Relaxed point defects in Ba4PtO6 (R-3c)

Each is one defect in a periodic cell, named by the atoms that it adds and removes. Nearby atoms may have rearranged, and its site needn't be the most stable one. Unless it was free, the lattice is the bulk crystal's, which may come from another functional.

K in place of one Ba atom (Ba23KO36Pt6, charge +1), loosely relaxed in r2SCAN:
66
Lattice="5.122 8.8715 0 10.2439 0 0 0 0 -12.7062" pbc="T T T"
O 9.199 4.485 -11.786
O 11.889 5.897 -11.819
O 9.394 7.55 -11.773
Ba 5.183 2.914 -11.655
Ba 11.769 3.254 -11.727
Ba 6.955 6.124 -11.616
O 4.422 7.291 -11.598
Ba 12.087 8.536 -11.633
O 1.231 0.626 -11.306
O 10.116 1.298 -11.271
Pt 10.179 5.958 -10.596
O 6.236 1.583 -9.706
O 3.45 2.772 -9.725
O 5.821 4.534 -9.693
Ba 3.266 5.659 -9.485
Ba 3.693 0.008 -9.44
Ba 8.453 3.226 -9.418
O 10.978 4.427 -9.44
O 8.51 6.066 -9.37
O 11.174 7.35 -9.42
K 5.03 8.578 -9.367
Pt 5.15 2.952 -8.504
O 9.54 1.521 -7.568
Ba 1.83 2.594 -7.511
O 6.822 8.649 -7.536
Ba 7.048 0.292 -7.429
Ba 6.462 5.922 -7.4
Ba 10.274 5.926 -7.402
O 14.282 7.404 -7.431
O 4.455 1.369 -7.317
O 6.837 3.152 -7.28
O 4.095 4.293 -7.313
Pt 5.108 8.845 -6.357
O 8.537 5.721 -5.456
O 11.234 4.527 -5.422
O 10.927 7.466 -5.415
Ba 5.111 2.924 -5.322
Ba 8.883 2.953 -5.326
Ba 13.485 6.171 -5.259
Ba 8.355 8.568 -5.315
O 1.035 1.401 -5.212
O 8.517 0.188 -5.148
O 5.816 7.284 -5.135
Pt 10.219 5.905 -4.228
Ba 10.259 0.038 -3.256
O 4.115 1.555 -3.3
O 6.843 2.762 -3.325
O 4.433 4.493 -3.323
Ba 12.119 3.26 -3.219
Ba 6.968 5.624 -3.233
Ba 11.613 8.849 -3.218
O 9.53 4.322 -3.018
O 11.907 6.084 -2.994
O 9.186 7.314 -3.045
Pt 5.145 2.941 -2.124
O 6.053 7.432 -1.275
O 10.975 1.547 -1.228
Ba 8.367 2.674 -1.162
O 13.685 8.661 -1.244
Ba 3.25 0.335 -1.134
Ba 3.739 5.899 -1.117
Ba 10.133 5.961 -1.066
O 5.84 1.351 -0.932
O 3.449 3.131 -0.924
O 6.182 4.323 -0.928
Pt 5.124 8.805 -0.109

K in place of one Ba atom (Ba63KO96Pt16, charge -1), relaxed in r2SCAN:
176
Lattice="-10.2439 5.9143 8.4708 -10.2439 -5.9143 -8.4708 0 -11.8287 8.4708" pbc="T T T"
K -10.244 -5.915 -5.293
Pt -5.125 -2.96 -4.238
O -11.258 -7.298 -3.294
O -8.538 -6.101 -3.294
O -10.935 -4.344 -3.294
Ba -8.911 -8.816 -3.206
Ba -13.423 -5.618 -3.206
Ba -8.397 -3.31 -3.206
O -11.261 -10.439 -3.043
O -5.816 -4.534 -3.044
O -13.654 -2.771 -3.043
Pt -10.244 -5.915 -2.119
O -6.827 -9.057 -1.19
O -14.674 -7.303 -1.19
O -9.231 -1.384 -1.191
Ba -10.243 -11.829 -1.059
Ba -12.118 -8.567 -1.057
Ba -7.01 -6.212 -1.057
Ba -15.366 -2.959 -1.059
Ba -11.603 -2.965 -1.057
Ba -5.122 -2.958 -1.059
O -9.549 -7.5 -0.904
O -11.965 -5.724 -0.904
O -9.218 -4.52 -0.904
Pt -5.119 -8.871 0.004
Pt -10.246 0.002 0.004
Pt 0 0 0.002
O -11.261 -13.218 0.925
O -8.538 -12.021 0.919
O -10.94 -10.262 0.921
O -16.385 -4.339 0.919
O -6.131 -4.344 0.921
O -13.66 -3.138 0.921
O -3.41 -3.144 0.925
O -16.06 -1.382 0.925
O -5.809 -1.385 0.918
Ba -10.244 -5.914 1.049
Ba -8.911 -14.841 1.088
Ba -13.48 -11.54 1.069
Ba -8.366 -9.175 1.053
Ba -14.007 -5.911 1.053
Ba -3.754 -5.905 1.069
Ba -8.359 -2.658 1.052
Ba -18.641 -2.606 1.088
Ba -13.498 -0.299 1.069
Ba -3.18 -0.297 1.088
O -11.258 -16.36 1.177
O -5.813 -10.448 1.198
O -13.66 -8.687 1.205
O -16.385 -7.485 1.198
O -6.134 -7.487 1.205
O -10.937 -1.57 1.205
O -0.691 -1.571 1.177
O -18.782 0.186 1.177
O -8.533 0.189 1.198
Pt -10.245 -11.833 2.121
Pt -15.369 -2.955 2.121
Pt -5.118 -2.956 2.121
O -6.83 -14.968 3.036
O -14.671 -13.217 3.031
O -9.229 -7.301 3.038
O -11.952 -6.101 3.039
O -1.706 -6.097 3.031
O -19.792 -4.344 3.036
O -9.551 -4.342 3.039
O -14.355 1.571 3.03
O -4.11 1.569 3.035
Ba -12.079 -14.565 3.176
Ba -7.01 -12.143 3.177
Ba -15.37 -8.866 3.177
Ba -11.602 -8.875 3.176
Ba -5.125 -8.879 3.177
Ba -17.254 -5.601 3.177
Ba -7 -5.611 3.176
Ba -12.129 -3.258 3.176
Ba -1.835 -3.179 3.176
Ba -16.817 0 3.176
Ba -10.236 -0.001 3.177
Ba -6.466 0 3.177
O -9.548 -13.399 3.318
O -11.95 -11.646 3.323
O -9.229 -10.444 3.322
O -14.674 -4.528 3.323
O -4.427 -4.526 3.324
O -17.073 -2.775 3.318
O -6.828 -2.771 3.322
O -14.354 -1.571 3.323
O -4.11 -1.57 3.318
Pt -10.244 -5.915 4.236
Pt -0.001 -5.91 4.233
Pt -5.118 2.956 4.233
O -16.379 -10.257 5.149
O -13.654 -9.058 5.149
O -3.416 -9.057 5.149
O -5.816 -7.297 5.148
O -11.261 -1.389 5.149
O -10.936 1.569 5.148
O -6.141 -10.259 5.156
O -16.057 -7.296 5.156
O -8.533 -0.189 5.156
Ba -13.999 -11.84 5.285
Ba -10.243 -11.843 5.296
Ba -3.763 -11.834 5.301
Ba -18.61 -8.568 5.301
Ba -8.363 -8.574 5.294
Ba -13.488 -6.214 5.294
Ba -3.236 -6.203 5.285
Ba -8.881 -2.956 5.294
Ba -15.379 -2.95 5.296
Ba -5.11 -2.949 5.296
Ba -13.497 0.3 5.284
Ba -8.358 2.658 5.301
O -16.374 -13.399 5.433
O -6.141 -13.405 5.435
O -10.937 -7.488 5.436
O -0.696 -7.481 5.432
O -18.782 -5.723 5.434
O -8.535 -5.728 5.436
O -11.26 -4.528 5.436
O -5.808 1.383 5.434
O -13.66 3.137 5.432
Pt -15.363 -8.872 6.35
Pt -5.122 -8.869 6.35
Pt -10.246 -0.002 6.35
O -11.954 -12.014 7.278
O -1.721 -12.02 7.258
O -9.553 -10.257 7.271
O -19.793 -10.243 7.258
O -14.35 -4.342 7.27
O -4.107 -4.346 7.277
O -6.829 -3.145 7.271
O -14.671 -1.384 7.278
O -9.218 4.519 7.257
Ba -17.254 -11.532 7.411
Ba -6.998 -11.536 7.412
Ba -12.129 -9.179 7.412
Ba -1.874 -9.177 7.411
Ba -16.734 -5.914 7.412
Ba -10.244 -5.915 7.412
Ba -6.474 -5.914 7.412
Ba -12.128 -2.65 7.412
Ba -6.998 -0.294 7.412
Ba -11.603 2.965 7.411
O -14.671 -10.445 7.548
O -4.43 -10.441 7.545
O -17.071 -8.686 7.544
O -4.106 -7.483 7.547
O -11.954 0.185 7.547
O -9.231 1.384 7.544
O -6.829 -8.684 7.554
O -14.35 -7.487 7.554
O -9.553 -1.572 7.554
Pt -5.123 -2.96 8.474
O -11.26 -7.301 9.389
O -8.535 -6.101 9.389
O -10.936 -4.341 9.389
Ba -15.379 -8.878 9.528
Ba -8.881 -8.874 9.531
Ba -5.11 -8.879 9.528
Ba -13.488 -5.615 9.531
Ba -8.363 -3.255 9.531
Ba -10.243 0.015 9.528
O -11.261 -10.439 9.676
O -5.817 -4.533 9.676
O -13.654 -2.771 9.676
Pt -10.244 -5.915 10.589
O -6.828 -9.058 11.502
O -14.674 -7.301 11.502
O -9.229 -1.385 11.502
Ba -12.129 -8.572 11.649
Ba -7 -6.218 11.649
Ba -11.602 -2.953 11.649
O -9.552 -7.487 11.787
O -11.952 -5.728 11.786
O -9.228 -4.529 11.786
Ba -10.244 -5.914 13.776

One O vacancy (Ba24O35Pt6, charge +2), loosely relaxed in r2SCAN:
65
Lattice="5.122 8.8715 0 10.2439 0 0 0 0 -12.7062" pbc="T T T"
O 9.214 4.542 -11.809
O 11.904 5.775 -11.792
O 9.389 7.55 -11.762
Ba 11.59 3.115 -11.658
Ba 6.975 6.049 -11.654
Ba 5.102 2.889 -11.643
Ba 12.091 8.577 -11.59
O 9.263 1.375 -11.503
O 4.433 7.315 -11.496
Pt 10.182 5.95 -10.592
O 3.365 2.69 -9.695
O 5.789 4.495 -9.699
O 6.125 1.546 -9.646
Ba 8.366 3.219 -9.525
Ba 13.48 5.63 -9.528
Ba 5.245 8.867 -9.532
O 10.92 4.383 -9.434
O 8.489 6.096 -9.392
O 11.211 7.306 -9.376
Ba 8.983 8.841 -9.359
Pt 5.105 2.944 -8.477
O 9.581 1.546 -7.615
O 14.395 7.533 -7.643
O 6.865 8.693 -7.546
Ba 7.036 0.305 -7.397
Ba 1.893 2.679 -7.395
Ba 6.487 5.895 -7.423
Ba 10.231 5.879 -7.404
O 6.816 3.146 -7.301
O 4.101 4.35 -7.295
O 4.445 1.401 -7.231
Pt 0.02 0.005 -6.38
O 11.257 4.532 -5.419
O 8.536 5.718 -5.427
O 10.946 7.469 -5.448
Ba 5.137 2.993 -5.295
Ba 8.895 2.966 -5.299
Ba 13.49 6.219 -5.32
Ba 8.379 8.574 -5.308
O 8.566 0.181 -5.173
O 1.01 1.381 -5.16
O 5.808 7.314 -5.166
Pt 10.249 5.919 -4.234
O 4.132 1.578 -3.326
O 6.837 2.785 -3.303
O 4.433 4.535 -3.293
Ba 0.027 0.004 -3.214
Ba 6.493 0 -3.235
Ba 12.14 3.287 -3.2
Ba 7.006 5.614 -3.196
O 9.23 7.325 -3.056
O 9.563 4.355 -3.016
O 11.959 6.114 -3.037
Pt 5.132 2.953 -2.115
Ba 3.32 0.307 -1.171
O 13.619 8.667 -1.159
O 11.019 1.5 -1.101
Ba 8.352 2.687 -1.069
Ba 3.747 5.873 -1.058
Ba 10.218 5.985 -1.068
O 6.163 7.529 -1.136
O 5.835 1.364 -0.94
O 3.407 3.121 -0.919
O 6.14 4.325 -0.899
Pt 15.305 8.859 -0.045

One Ba vacancy (Ba23O36Pt6, charge -2), loosely relaxed in r2SCAN:
65
Lattice="5.122 8.8715 0 10.2439 0 0 0 0 -12.7062" pbc="T T T"
Pt 10.244 0.003 -12.693
O 9.216 4.528 -11.765
O 11.959 5.723 -11.769
O 9.558 7.498 -11.77
Ba 5.124 2.961 -11.662
Ba 11.561 2.858 -11.558
Ba 6.941 6.304 -11.561
Ba 12.226 8.593 -11.558
O 1.71 0.188 -11.542
O 9.228 1.389 -11.546
O 4.426 7.299 -11.547
Pt 10.246 5.916 -10.574
O 6.129 1.581 -9.696
O 3.423 2.772 -9.696
O 5.815 4.522 -9.695
Ba 3.595 0.003 -9.535
Ba 8.451 3.109 -9.533
Ba 13.569 5.761 -9.535
O 10.932 4.353 -9.371
O 8.545 6.097 -9.371
O 11.257 7.296 -9.372
Pt 5.122 2.959 -8.491
Ba 7.116 0.295 -7.512
O 9.554 1.574 -7.524
Ba 1.814 2.579 -7.511
Ba 6.437 6.012 -7.509
O 14.35 7.484 -7.525
O 6.835 8.688 -7.523
Ba 10.246 5.917 -7.407
O 4.433 1.375 -7.301
O 6.839 3.156 -7.3
O 4.095 4.345 -7.298
Pt 0.002 0 -6.375
O 11.253 4.531 -5.427
O 8.54 5.733 -5.426
O 10.943 7.482 -5.424
Ba 5.121 2.955 -5.343
Ba 8.885 2.953 -5.311
Ba 13.498 6.211 -5.31
Ba 8.355 8.577 -5.309
O 1.033 1.4 -5.15
O 8.518 0.192 -5.149
O 5.817 7.281 -5.147
Pt 10.245 5.916 -4.227
O 4.109 1.569 -3.341
O 6.83 2.777 -3.342
O 4.429 4.527 -3.343
Ba 0.002 0.003 -3.182
Ba 1.879 3.247 -3.182
Ba 6.992 5.635 -3.18
Ba 11.619 8.87 -3.18
O 9.548 4.346 -3.022
O 11.952 6.098 -3.02
O 9.234 7.301 -3.02
Pt 5.122 2.958 -2.138
O 10.942 1.594 -1.213
O 6.153 7.476 -1.216
O 13.64 8.677 -1.216
Ba 3.241 0.289 -1.051
Ba 8.367 2.653 -1.052
Ba 3.762 5.924 -1.053
Ba 10.243 5.915 -1.019
O 5.816 1.393 -0.937
O 3.419 3.137 -0.938
O 6.134 4.344 -0.939

One Ba vacancy (Ba23O36Pt6, charge -1, atomic moments summing to 0.9 μB), relaxed in r2SCAN:
65
Lattice="5.122 8.8715 0 10.2439 0 0 0 0 -12.7062" pbc="T T T"
Pt 0 0 -12.67
O 9.225 4.53 -11.763
O 11.952 5.729 -11.764
O 9.554 7.492 -11.768
Ba 5.124 2.96 -11.661
Ba 11.566 2.87 -11.552
Ba 6.951 6.293 -11.555
Ba 12.213 8.589 -11.556
O 1.701 0.181 -11.543
O 9.238 1.38 -11.546
O 4.427 7.307 -11.541
Pt 10.245 5.917 -10.574
O 6.123 1.582 -9.696
O 3.427 2.778 -9.694
O 5.817 4.518 -9.695
Ba 3.597 0.004 -9.536
Ba 8.452 3.111 -9.535
Ba 13.566 5.757 -9.534
O 10.937 4.362 -9.374
O 8.553 6.092 -9.374
O 11.25 7.295 -9.376
Pt 5.122 2.959 -8.497
Ba 7.099 0.297 -7.514
O 9.554 1.567 -7.529
Ba 1.819 2.596 -7.517
Ba 6.448 5.997 -7.508
O 14.359 7.491 -7.521
O 6.822 8.696 -7.524
Ba 10.249 5.916 -7.407
O 4.428 1.383 -7.303
O 6.833 3.149 -7.308
O 4.106 4.343 -7.304
Pt 0 0 -6.399
O 11.246 4.528 -5.425
O 8.544 5.739 -5.424
O 10.949 7.476 -5.422
Ba 5.125 2.961 -5.339
Ba 8.872 2.964 -5.315
Ba 13.496 6.196 -5.31
Ba 8.367 8.576 -5.308
O 8.541 0.182 -5.163
O 1.01 1.384 -5.167
O 5.814 7.302 -5.16
Pt 10.246 5.914 -4.226
O 4.111 1.572 -3.336
O 6.828 2.78 -3.334
O 4.428 4.527 -3.337
Ba 0.004 0.003 -3.182
Ba 1.882 3.254 -3.181
Ba 6.994 5.63 -3.185
Ba 11.611 8.87 -3.179
O 9.548 4.346 -3.026
O 11.952 6.098 -3.026
O 9.237 7.299 -3.025
Pt 5.122 2.958 -2.135
O 10.941 1.57 -1.199
O 6.13 7.49 -1.201
O 13.663 8.687 -1.2
Ba 3.253 0.286 -1.052
Ba 3.75 5.917 -1.051
Ba 8.364 2.665 -1.05
Ba 10.245 5.916 -1.024
O 5.821 1.397 -0.937
O 3.42 3.13 -0.938
O 6.127 4.346 -0.94

One Pt vacancy (Ba24O36Pt5, charge -4), loosely relaxed in r2SCAN:
65
Lattice="5.122 8.8715 0 10.2439 0 0 0 0 -12.7062" pbc="T T T"
O 9.19 4.578 -11.852
O 11.927 5.674 -11.853
O 9.613 7.493 -11.855
Ba 11.52 2.904 -11.761
Ba 7.004 6.308 -11.765
Ba 12.2 8.541 -11.764
Ba 5.128 2.963 -11.54
O 2.091 0.479 -11.246
O 8.789 1.567 -11.242
O 4.494 6.807 -11.243
Pt 10.244 5.916 -10.66
Ba 15.361 8.866 -9.865
Ba 3.81 0.009 -9.463
O 6.063 1.58 -9.523
O 3.458 2.829 -9.521
Ba 8.341 3.285 -9.468
O 10.895 4.31 -9.461
O 5.847 4.46 -9.518
Ba 3.218 5.573 -9.459
O 8.527 6.153 -9.46
O 11.309 7.286 -9.461
Pt 5.123 2.956 -8.318
O 9.573 1.542 -7.595
O 14.367 7.518 -7.594
O 6.793 8.687 -7.596
Ba 10.246 5.917 -7.518
Ba 7.061 0.29 -7.438
Ba 1.838 2.625 -7.439
Ba 6.465 5.967 -7.437
O 4.376 1.392 -7.119
O 6.852 3.096 -7.121
O 4.14 4.382 -7.118
Pt 0.001 0.002 -6.355
O 11.227 4.49 -5.593
O 8.517 5.777 -5.592
O 10.992 7.481 -5.592
Ba 8.902 2.906 -5.276
Ba 13.53 6.249 -5.273
Ba 8.305 8.581 -5.275
Ba 5.123 2.958 -5.195
O 8.573 0.187 -5.116
O 1.001 1.356 -5.116
O 5.794 7.331 -5.117
Pt 10.244 5.916 -4.394
O 4.06 1.587 -3.252
O 6.841 2.721 -3.252
Ba 12.148 3.301 -3.252
O 4.47 4.562 -3.252
O 9.519 4.414 -3.194
Ba 7.024 5.589 -3.248
O 11.909 6.042 -3.191
O 9.305 7.293 -3.19
Ba 11.559 8.862 -3.246
Ba 5.127 8.87 -2.845
Pt 5.123 2.958 -2.053
O 10.869 2.065 -1.472
O 6.585 7.305 -1.468
O 13.276 8.392 -1.467
Ba 10.243 5.911 -1.171
Ba 3.841 5.968 -0.953
Ba 3.173 0.329 -0.948
O 5.756 1.381 -0.857
Ba 8.359 2.567 -0.941
O 3.439 3.195 -0.859
O 6.174 4.298 -0.862

One interstitial O atom (Ba24O37Pt6, charge -2), loosely relaxed in r2SCAN:
67
Lattice="5.122 8.8715 0 10.2439 0 0 0 0 -12.7062" pbc="T T T"
Pt 5.109 8.715 -12.692
Ba 11.593 2.957 -11.675
O 9.134 4.616 -11.659
O 11.906 5.879 -11.658
O 9.523 7.557 -11.663
Ba 12.127 8.591 -11.653
Ba 5.225 2.931 -11.624
Ba 6.982 6.187 -11.607
O 1.689 0.069 -11.488
O 9.225 1.333 -11.549
O 4.376 7.187 -11.42
Pt 10.206 5.978 -10.509
O 6.149 1.6 -9.603
O 3.447 2.794 -9.641
O 5.814 4.537 -9.627
Ba 3.734 0.038 -9.494
Ba 10.206 0.014 -9.547
Ba 8.377 3.281 -9.485
Ba 13.46 5.627 -9.513
O 10.918 4.372 -9.336
O 8.478 6.141 -9.301
O 11.25 7.376 -9.329
Pt 5.122 2.986 -8.424
O 9.55 1.603 -7.563
O 14.315 7.511 -7.561
O 6.804 8.728 -7.57
Ba 6.991 0.333 -7.393
Ba 1.857 2.701 -7.4
Ba 6.469 5.945 -7.4
Ba 10.24 5.969 -7.406
O 4.41 1.424 -7.223
O 6.828 3.187 -7.212
O 4.089 4.362 -7.226
Pt 10.222 0.024 -6.362
O 11.232 4.573 -5.472
O 8.484 5.815 -5.505
O 10.95 7.586 -5.496
Ba 8.877 2.996 -5.291
Ba 13.459 6.225 -5.308
Ba 8.343 8.63 -5.305
O 8.533 0.209 -5.156
Ba 5.11 2.989 -5.238
O 5.781 7.31 -5.184
O 0.981 1.387 -5.149
Pt 10.198 6.001 -4.308
O 4.182 1.541 -3.293
O 6.914 2.766 -3.341
Ba 6.507 0.022 -3.171
O 4.467 4.521 -3.242
O 9.39 4.499 -3.197
Ba 5.101 8.784 -3.165
Ba 12.125 3.305 -3.139
Ba 6.98 5.626 -3.148
O 11.915 6.205 -3.129
O 9.169 7.371 -3.141
Pt 5.224 2.902 -2.086
O 0.758 1.282 -1.178
O 6.102 7.339 -1.174
O 13.658 8.512 -1.198
Ba 8.649 2.767 -1.086
O 11.132 3.933 -1.08
Ba 10.191 6.06 -1.056
Ba 3.25 0.269 -1.048
Ba 3.603 5.759 -0.993
O 5.885 1.328 -0.904
O 3.577 2.99 -0.876
O 6.248 4.27 -0.888

One interstitial O atom (Ba24O37Pt6, charge -1, atomic moments summing to 0.9 μB), loosely relaxed in r2SCAN:
67
Lattice="5.122 8.8715 0 10.2439 0 0 0 0 -12.7062" pbc="T T T"
Pt 5.127 8.795 -12.676
O 11.917 5.787 -11.728
O 9.544 7.514 -11.743
Ba 12.115 8.575 -11.66
Ba 11.606 2.942 -11.554
Ba 5.17 2.963 -11.627
O 9.136 4.599 -11.648
Ba 6.996 6.209 -11.605
O 1.706 0.115 -11.469
O 9.24 1.351 -11.514
O 4.388 7.262 -11.473
Pt 10.222 5.964 -10.535
O 6.147 1.607 -9.629
O 3.443 2.801 -9.635
O 5.816 4.555 -9.635
Ba 3.755 0.036 -9.508
Ba 10.223 0.004 -9.519
Ba 8.373 3.277 -9.481
Ba 13.47 5.628 -9.516
O 11.285 7.368 -9.372
O 10.925 4.389 -9.331
O 8.513 6.161 -9.324
Pt 5.127 2.99 -8.434
O 9.558 1.599 -7.558
O 6.822 8.728 -7.556
O 14.333 7.508 -7.541
Ba 7.003 0.336 -7.392
Ba 1.863 2.706 -7.398
Ba 6.491 5.948 -7.392
Ba 10.261 5.998 -7.404
O 4.42 1.419 -7.245
O 6.833 3.187 -7.223
O 4.098 4.37 -7.237
Pt 10.237 0.028 -6.352
O 11.237 4.586 -5.466
O 8.513 5.837 -5.488
O 10.973 7.591 -5.459
Ba 5.113 2.981 -5.258
Ba 8.875 2.999 -5.296
Ba 13.469 6.228 -5.298
Ba 8.36 8.615 -5.293
O 5.795 7.319 -5.165
O 8.548 0.212 -5.144
O 1.004 1.4 -5.148
Pt 10.215 5.997 -4.283
O 4.15 1.554 -3.296
O 6.873 2.766 -3.339
O 4.458 4.535 -3.275
Ba 6.496 0.005 -3.158
Ba 1.903 3.289 -3.203
O 9.4 4.483 -3.204
Ba 6.989 5.635 -3.167
Ba 5.125 8.827 -3.179
O 11.923 6.145 -3.061
O 9.208 7.351 -3.065
Pt 5.173 2.932 -2.098
O 0.823 1.323 -1.173
O 6.103 7.4 -1.164
O 13.679 8.627 -1.192
Ba 8.416 2.658 -1.055
O 10.842 3.553 -1.102
Ba 10.191 5.898 -1.053
Ba 3.293 0.264 -1.04
Ba 3.711 5.85 -1.028
O 5.827 1.354 -0.896
O 3.509 3.073 -0.9
O 6.193 4.313 -0.901

One interstitial Ba atom (Ba25O36Pt6, charge +2), loosely relaxed in r2SCAN:
67
Lattice="5.122 8.8715 0 10.2439 0 0 0 0 -12.7062" pbc="T T T"
O 9.473 7.341 -11.815
Ba 12.044 8.234 -11.768
Ba 3.985 4.221 -11.663
O 11.875 5.513 -11.705
O 9.006 1.26 -11.612
Ba 6.762 2.67 -11.64
O 9.063 4.385 -11.644
Ba 6.965 6.255 -11.65
O 4.303 7.145 -11.643
O 1.543 0.093 -11.494
Ba 11.238 2.762 -11.531
Pt 10.141 5.833 -10.538
O 3.375 2.748 -9.696
O 5.781 4.438 -9.718
Ba 3.702 0.043 -9.611
O 6.058 1.516 -9.585
Ba 15.172 8.766 -9.563
O 8.457 6.108 -9.359
O 11.153 7.291 -9.433
O 10.874 4.355 -9.247
Ba 8.449 3.369 -9.073
Ba 13.241 5.693 -9.119
Pt 5.045 2.919 -8.475
O 9.486 1.519 -7.567
O 6.705 8.641 -7.62
O 14.227 7.469 -7.508
Ba 6.904 0.317 -7.351
Ba 1.829 2.606 -7.417
Ba 6.379 5.906 -7.403
Ba 10.125 6.04 -7.352
O 4.327 1.342 -7.29
O 6.727 3.115 -7.216
O 4.049 4.314 -7.247
Pt 15.293 8.845 -6.364
O 11.191 4.542 -5.496
O 8.457 5.696 -5.427
O 10.871 7.488 -5.378
Ba 5.024 2.89 -5.298
Ba 8.828 2.933 -5.326
Ba 13.42 6.185 -5.274
Ba 8.29 8.542 -5.302
O 0.974 1.372 -5.22
O 5.748 7.261 -5.181
O 8.502 0.179 -5.103
Pt 10.177 5.881 -4.237
O 6.749 2.758 -3.351
O 4.374 4.471 -3.373
O 4.045 1.502 -3.306
Ba 1.865 3.214 -3.255
Ba 6.961 5.574 -3.193
Ba 11.487 8.839 -3.183
Ba 5.222 8.867 -3.25
O 9.516 4.273 -3.095
O 11.857 6.059 -3.027
O 9.17 7.212 -2.984
Pt 5.044 2.915 -2.118
Ba 8.482 2.508 -1.513
Ba 3.734 6.072 -1.48
O 13.62 8.672 -1.358
O 10.908 1.514 -1.17
O 6.098 7.457 -1.237
Ba 3.226 0.302 -0.995
O 3.313 3.075 -1.025
Ba 10.145 5.732 -1.036
O 5.738 1.395 -0.883
O 5.993 4.31 -0.874
Pt 15.267 8.784 -0.064

One interstitial Pt atom (Ba24O36Pt7, charge +2), loosely relaxed in r2SCAN:
67
Lattice="5.122 8.8715 0 10.2439 0 0 0 0 -12.7062" pbc="T T T"
Pt 10.247 0.027 -12.663
O 9.762 4.245 -11.964
O 12.069 5.488 -11.985
O 9.591 7.404 -11.815
Ba 7.002 6.193 -11.732
O 4.422 7.255 -11.681
Ba 12.067 8.642 -11.72
Ba 4.999 3.039 -11.643
O 9.127 1.244 -11.377
O 6.815 8.825 -11.421
Pt 10.386 5.834 -10.678
Ba 11.401 2.329 -10.535
O 6.11 1.585 -9.701
O 3.449 2.73 -9.555
O 5.833 4.552 -9.647
O 8.654 5.983 -9.585
Ba 8.269 3.238 -9.508
Ba 3.229 5.515 -9.517
O 11.283 7.285 -9.517
Ba 4.927 8.497 -9.462
Ba 8.927 8.786 -9.515
O 11.058 4.454 -9.269
Pt 5.149 2.953 -8.445
O 9.6 1.557 -7.685
O 6.775 8.666 -7.613
Ba 10.2 6.035 -7.451
Ba 7 0.324 -7.385
O 14.277 7.45 -7.411
O 4.454 1.382 -7.267
O 6.872 3.147 -7.266
Ba 6.445 5.91 -7.318
Ba 1.919 2.711 -7.247
O 4.151 4.348 -7.242
Pt 10.222 0.038 -6.352
O 11.203 4.612 -5.515
O 8.479 5.784 -5.499
O 10.919 7.576 -5.468
Ba 8.881 3.02 -5.373
Ba 5.151 2.947 -5.291
Ba 13.464 6.26 -5.25
Ba 8.33 8.627 -5.336
O 1 1.453 -5.2
O 8.544 0.284 -5.122
O 5.763 7.397 -5.084
Pt 10.184 5.994 -4.312
O 4.395 4.55 -3.365
O 4.051 1.64 -3.306
Ba 12.104 3.382 -3.334
Ba 6.456 0.068 -3.206
Ba 10.298 0.195 -3.156
O 6.756 2.842 -3.226
Ba 6.952 5.697 -3.216
O 9.159 7.396 -3.16
O 9.47 4.416 -3.133
O 11.872 6.196 -3.076
Pt 5.066 3.021 -2.125
Ba 3.751 6.019 -1.199
Ba 10.099 6.091 -1.209
O 6.166 7.61 -1.235
O 13.694 8.825 -1.207
Ba 3.217 0.381 -1.033
O 11.021 1.817 -1.034
Ba 8.348 2.682 -1.046
O 5.746 1.462 -0.895
O 6.093 4.402 -0.918
O 3.254 3.188 -0.843
Pt 11.587 3.691 -0.208

One interstitial Pt atom (Ba24O36Pt7, charge +1, atomic moments summing to 0.9 μB), loosely relaxed in r2SCAN:
67
Lattice="5.122 8.8715 0 10.2439 0 0 0 0 -12.7062" pbc="T T T"
Pt 0.001 -0.001 -12.68
O 11.952 5.444 -11.934
O 9.348 4.438 -11.787
O 9.557 7.439 -11.786
Ba 4.996 3.031 -11.663
Ba 7.013 6.183 -11.709
O 4.391 7.247 -11.663
Ba 12.071 8.627 -11.71
O 9.134 1.247 -11.407
O 6.809 8.862 -11.427
Ba 11.368 2.421 -10.611
Pt 10.28 5.868 -10.622
O 6.1 1.603 -9.708
O 5.799 4.562 -9.657
O 3.424 2.754 -9.567
Ba 8.261 3.265 -9.498
Ba 13.429 5.531 -9.538
O 8.576 6.094 -9.461
O 11.32 7.298 -9.486
Ba 4.959 8.538 -9.48
Ba 8.909 8.826 -9.513
O 10.958 4.454 -9.229
Pt 5.129 2.969 -8.451
O 9.588 1.549 -7.671
O 6.793 8.68 -7.606
Ba 7.009 0.336 -7.406
Ba 10.215 6.07 -7.42
O 14.295 7.452 -7.435
O 4.448 1.392 -7.267
Ba 1.891 2.711 -7.268
O 6.854 3.162 -7.27
Ba 6.46 5.918 -7.344
O 4.128 4.356 -7.248
Pt 10.233 0.031 -6.36
O 11.226 4.618 -5.506
O 8.5 5.786 -5.478
O 10.942 7.591 -5.445
Ba 5.168 2.957 -5.295
Ba 8.881 3.018 -5.338
Ba 13.482 6.259 -5.261
Ba 8.35 8.624 -5.319
O 1.007 1.44 -5.192
O 8.552 0.261 -5.147
O 5.787 7.38 -5.105
Pt 10.212 5.996 -4.289
O 4.447 4.548 -3.369
O 4.117 1.601 -3.337
O 6.879 2.817 -3.312
Ba 12.149 3.355 -3.35
Ba 6.493 0.067 -3.195
Ba 10.28 0.145 -3.164
Ba 6.977 5.675 -3.206
O 9.513 4.42 -3.125
O 11.902 6.183 -3.062
O 9.181 7.384 -3.13
Pt 5.146 2.987 -2.155
Ba 3.74 5.955 -1.17
Ba 10.106 6.063 -1.155
O 6.162 7.572 -1.233
O 13.691 8.775 -1.213
O 11.041 1.73 -1.116
Ba 3.234 0.365 -1.049
Ba 8.383 2.696 -1.022
O 3.403 3.125 -0.984
O 5.796 1.438 -0.9
O 6.134 4.373 -0.927
Pt 11.589 3.635 -0.321
